Relaxed structures: I41/amd CaCrO4(101) on F-43m GaAs(110)

2 cells of CaCrO4(101) on 3 of GaAs(110), with [010] along [1-1-2]; the film is strained by +2.5% and −4.1% in the plane and +0.2% along its normal. The learned potential PET-MAD placed the film on the substrate, for up to three pairs of terminations. DFT then relaxed up to 6 Å on each side of the interface, with the rest of the substrate held and the rest of the film rigid, and the same atoms of each slab alone.

The strained slab of I41/amd CaCrO4(101) alone (16 Ca, 16 Cr and 64 O atoms), relaxed in r2SCAN+rVV10:
96
Lattice="3.9949 5.6497 0 -7.9899 5.6497 0 0 0 34.56" pbc="T T F"
O -4.971 6.893 6.902
O 1.022 6.894 6.902
Cr -4.638 6.727 8.425
Cr 1.355 6.727 8.425
O -3.268 5.858 8.61
O 2.724 5.857 8.611
O -2.512 2.581 9.182
O -5.931 6.025 9.248
O 0.061 6.026 9.248
O -4.511 8.23 9.182
Ca -1.676 4.629 9.639
Ca -3.674 10.278 9.639
Ca -6.216 7.843 10.814
Ca -0.223 7.843 10.814
O -3.503 4.34 11.217
O 2.489 4.34 11.218
O 0.053 0.748 11.269
O -1.944 6.398 11.27
O -0.402 3.648 11.533
O -2.4 9.298 11.533
O -4.562 6.738 11.944
O 1.43 6.738 11.944
Cr -3.254 5.752 12.007
Cr 2.738 5.752 12.007
Cr -0.067 3.485 13.127
Cr -2.065 9.135 13.127
O 1.297 2.583 13.221
O -0.701 8.233 13.221
O -2.971 5.507 13.586
O 3.022 5.507 13.586
O -5.899 4.936 13.881
O 0.093 4.936 13.881
O -1.291 2.789 13.975
O -3.288 8.438 13.975
Ca -4.989 6.953 14.341
Ca 1.003 6.953 14.341
Ca -1.792 4.667 15.483
Ca -3.789 10.316 15.483
O -3.497 3.184 15.843
O -5.495 8.834 15.843
O -6.879 6.686 15.941
O -0.886 6.686 15.941
O -3.814 6.114 16.236
O 2.178 6.114 16.236
O 0.032 3.516 16.623
O -1.965 9.166 16.623
Cr 1.299 2.486 16.712
Cr -0.699 8.136 16.712
Cr -3.521 5.91 17.846
Cr 2.472 5.91 17.846
O -2.256 4.879 17.935
O -4.253 10.529 17.935
O 1.591 2.281 18.323
O -0.406 7.931 18.323
O -1.337 1.71 18.619
O -3.335 7.36 18.619
O -4.719 5.213 18.712
O 1.274 5.213 18.712
Ca -0.427 3.728 19.079
Ca -2.425 9.377 19.079
Ca -5.219 7.091 20.22
Ca 0.773 7.091 20.22
O -6.925 5.608 20.58
O -0.933 5.608 20.58
O -2.317 3.46 20.678
O -4.314 9.11 20.678
O 0.748 2.888 20.974
O -1.25 8.538 20.974
O -3.519 5.814 21.335
O 2.473 5.814 21.335
Cr -2.155 4.912 21.429
Cr -4.153 10.562 21.429
Cr 1.034 2.649 22.552
O -5.641 7.322 22.627
O 0.351 7.322 22.627
Cr -0.963 8.299 22.552
O -1.832 4.752 23.028
O -3.829 10.401 23.028
O -0.268 1.994 23.292
O -4.72 4.063 23.339
O 1.273 4.063 23.339
O -2.266 7.643 23.292
Ca -3.991 6.203 23.743
Ca 2.001 6.203 23.743
Ca -0.561 3.779 24.9
Ca -2.558 9.428 24.9
O -2.266 2.357 25.334
O -4.264 8.007 25.334
O -5.732 5.831 25.384
O 0.26 5.831 25.384
O 1.066 2.577 25.919
O -0.931 8.227 25.919
Cr -5.582 7.33 26.132
Cr 0.411 7.33 26.132
O -5.289 7.174 27.667
O 0.704 7.174 27.667

The interface (36 As, 16 Ca, 16 Cr, 36 Ga and 64 O atoms), relaxed in r2SCAN+rVV10:
168
Lattice="3.9949 5.6497 0 -7.9899 5.6497 0 0 0 56" pbc="T T F"
As -0.008 1.229 6.967
As -4.003 6.878 6.967
As -0.008 6.878 6.967
Ga -2.005 2.421 7.636
Ga -6 8.071 7.636
Ga -2.005 8.071 7.636
Ga -0.001 0.015 9.12
Ga -3.996 5.665 9.12
Ga -0.001 5.665 9.12
As -5.995 4.246 9.22
As -2 4.246 9.22
As 1.995 4.246 9.22
As -0.001 1.387 11.186
Ga -1.998 2.811 11.218
As -3.996 7.037 11.186
As -0.001 7.037 11.186
Ga -5.993 8.46 11.218
Ga -1.998 8.46 11.218
Ga 0 0 13.2
As -5.992 4.237 13.2
As -1.998 4.237 13.2
As 1.998 4.237 13.2
Ga -3.995 5.65 13.2
Ga 0 5.65 13.2
As 0 1.412 15.197
Ga -1.998 2.825 15.197
Ga 1.998 2.825 15.197
As -3.995 7.062 15.197
As 0 7.062 15.197
Ga -1.998 8.475 15.197
Ga 0 0 17.195
As -5.992 4.237 17.195
As -1.998 4.237 17.195
As 1.998 4.237 17.195
Ga -3.995 5.65 17.195
Ga 0 5.65 17.195
As 0 1.412 19.192
Ga -1.998 2.825 19.192
Ga 1.998 2.825 19.192
As -3.995 7.062 19.192
As 0 7.062 19.192
Ga -1.998 8.475 19.192
Ga 0 0 21.19
As -5.992 4.237 21.19
As -1.998 4.237 21.19
As 1.998 4.237 21.19
Ga -3.995 5.65 21.19
Ga 0 5.65 21.19
As 0 1.412 23.187
Ga -1.998 2.825 23.187
Ga 1.998 2.825 23.187
As -3.995 7.062 23.187
As 0 7.062 23.187
Ga -1.998 8.475 23.187
As -1.998 4.223 25.193
As 1.993 4.246 25.173
Ga -7.984 5.649 25.173
Ga -3.996 5.637 25.161
Ga -0.005 5.663 25.222
As -1.997 9.867 25.189
As -3.996 7.103 27.138
As 0.003 1.461 27.16
Ga -2.027 2.845 27.22
Ga 2.001 2.87 27.185
Ga -1.961 8.482 27.216
As 0.004 7.027 27.28
Ga -4.042 5.3 28.726
Ga -3.952 10.956 28.752
Ga -0.004 5.496 29.245
As -2.039 4.113 29.303
As 2.017 4.114 29.265
As -1.995 9.686 29.343
O 0.152 6.253 31.074
O -5.629 6.52 31.748
Ca -3.103 2.764 31.788
Ca -4.899 8.635 31.787
O -1.351 4.318 32.162
O -3.374 10.252 32.158
O -1.092 1.512 32.331
O -2.83 7.395 32.333
Cr -0.042 5.193 32.449
O -4.726 4.131 32.619
O 1.276 4.221 32.614
Cr -5.973 5.231 32.687
O -0.227 5.989 33.844
Cr -1.215 1.775 33.919
Cr -3.123 7.464 33.915
O -2.589 2.669 34.072
O -4.559 8.27 34.055
O -6.116 5.624 34.273
O 0.097 2.509 34.587
O -3.166 5.966 34.594
O 2.677 6.001 34.737
O -1.929 8.211 34.749
Ca 1.801 3.948 35.086
Ca -4.238 4.039 35.079
Ca -7.385 6.272 36.178
Ca -1.389 6.288 36.171
O -2.226 4.184 36.565
O -4.223 9.834 36.565
O -5.787 7.813 36.663
O 0.206 7.813 36.663
O -5.35 4.862 36.958
O 0.642 4.862 36.958
O -1.092 1.973 37.345
O -3.089 7.623 37.345
Cr -2.485 2.824 37.434
Cr -4.482 8.473 37.434
Cr -5.64 5.071 38.568
Cr 0.353 5.071 38.568
O -7.034 5.92 38.657
O -1.042 5.92 38.657
O -2.776 3.031 39.045
O -4.773 8.681 39.045
O -4.335 5.73 39.341
O 1.658 5.73 39.341
O 0.094 3.709 39.434
O -1.903 9.359 39.434
Ca -0.739 1.61 39.801
Ca -2.737 7.26 39.801
Ca -3.961 3.863 40.942
Ca 2.032 3.863 40.942
O 1.202 1.76 41.302
O -0.795 7.41 41.302
O -2.359 5.389 41.4
O 3.634 5.389 41.4
O -1.922 2.438 41.695
O -3.92 8.088 41.695
O -5.654 5.199 42.083
O 0.339 5.199 42.083
Cr -7.047 6.05 42.172
Cr -1.054 6.049 42.172
Cr -2.212 2.647 43.305
Cr -4.209 8.297 43.305
O -3.606 3.496 43.394
O 2.386 3.496 43.394
O -7.338 6.257 43.782
O -1.345 6.257 43.782
O -0.907 3.306 44.078
O -2.904 8.955 44.078
O -4.468 6.935 44.172
O 1.525 6.935 44.172
Ca -5.319 4.861 44.571
Ca 0.673 4.861 44.571
Ca -0.463 1.447 45.666
Ca -2.461 7.097 45.666
O 1.106 2.996 46.124
O -3.383 5.082 46.055
O 2.609 5.082 46.055
O -0.892 8.646 46.124
O -6.378 5.639 46.62
O -0.386 5.639 46.62
O -2.218 2.689 46.684
O -4.216 8.338 46.684
Cr -3.562 3.649 46.828
Cr 2.43 3.649 46.828
O -0.093 1.169 48.22
Cr -6.715 5.88 48.205
Cr -0.722 5.88 48.205
O -2.091 6.819 48.22
O -3.762 3.838 48.412
O 2.231 3.838 48.412
Ca -1.812 2.421 48.895
Ca -3.81 8.071 48.895
O -0.99 4.484 48.998
O -5.507 6.637 48.989
O 0.485 6.637 48.989
O -2.988 10.134 48.998

The strained slab of I41/amd CaCrO4(101) alone (16 Ca, 16 Cr and 64 O atoms), relaxed in r2SCAN+rVV10:
96
Lattice="3.9949 5.6497 0 -7.9899 5.6497 0 0 0 30.72" pbc="T T F"
O -1.157 4.453 6.746
O -5.704 6.622 6.746
O 0.29 6.625 6.749
O -3.156 10.1 6.749
Ca -2.859 3.027 6.828
Ca -4.858 8.674 6.828
O -0.928 1.605 7.332
O -2.927 7.253 7.332
O -4.57 4.294 7.521
O 1.423 4.296 7.521
Cr -5.951 5.22 7.535
Cr 0.042 5.221 7.535
Cr -1.124 1.806 8.914
Cr -3.123 7.454 8.915
O -2.464 2.772 9.05
O -6.297 5.457 9.118
O -0.305 5.455 9.118
O -4.463 8.42 9.05
O 0.206 2.456 9.617
O -1.793 8.106 9.617
O -3.307 6.028 9.7
O 2.685 6.029 9.699
Ca -4.219 4.005 10.074
Ca 1.773 4.006 10.074
Ca -7.355 6.245 11.162
Ca -1.363 6.245 11.162
O -2.212 4.17 11.557
O -4.21 9.82 11.557
O -5.774 7.8 11.655
O 0.219 7.8 11.655
O -5.337 4.848 11.95
O 0.655 4.848 11.95
O -1.079 1.959 12.338
O -3.076 7.609 12.338
Cr -2.472 2.81 12.427
Cr -4.469 8.46 12.427
Cr -5.627 5.058 13.56
Cr 0.366 5.058 13.56
O -7.021 5.906 13.649
O -1.028 5.906 13.649
O -2.762 3.017 14.037
O -4.76 8.667 14.037
O -4.322 5.716 14.333
O 1.671 5.716 14.333
O 0.107 3.695 14.426
O -1.89 9.345 14.426
Ca -0.726 1.597 14.793
Ca -2.723 7.246 14.793
Ca -3.948 3.849 15.934
Ca 2.045 3.849 15.934
O 1.215 1.747 16.294
O -0.782 7.396 16.294
O -2.346 5.376 16.393
O 3.647 5.376 16.393
O -1.909 2.424 16.688
O -3.907 8.074 16.688
O -5.641 5.185 17.075
O 0.352 5.185 17.075
Cr -7.034 6.036 17.164
Cr -1.041 6.036 17.164
Cr -2.199 2.634 18.298
Cr -4.196 8.283 18.298
O -3.593 3.482 18.387
O 2.4 3.482 18.387
O -7.324 6.243 18.775
O -1.332 6.243 18.775
O -0.894 3.292 19.071
O -2.891 8.942 19.071
O -4.455 6.921 19.164
O 1.538 6.921 19.164
Ca -5.306 4.848 19.563
Ca 0.686 4.848 19.563
Ca -0.45 1.434 20.658
Ca -2.448 7.083 20.658
O -3.37 5.068 21.047
O 2.622 5.068 21.047
O 1.119 2.982 21.117
O -0.878 8.632 21.117
O -6.365 5.625 21.613
O -0.373 5.625 21.613
O -2.205 2.675 21.676
O -4.203 8.325 21.676
Cr -3.549 3.636 21.821
Cr 2.443 3.636 21.821
O -0.08 1.155 23.212
Cr -6.702 5.866 23.197
Cr -0.709 5.866 23.197
O -2.078 6.805 23.212
O -3.748 3.824 23.405
O 2.244 3.824 23.405
Ca -1.799 2.408 23.888
Ca -3.797 8.057 23.888
O -0.977 4.47 23.99
O -5.494 6.623 23.981
O 0.498 6.623 23.981
O -2.975 10.12 23.99
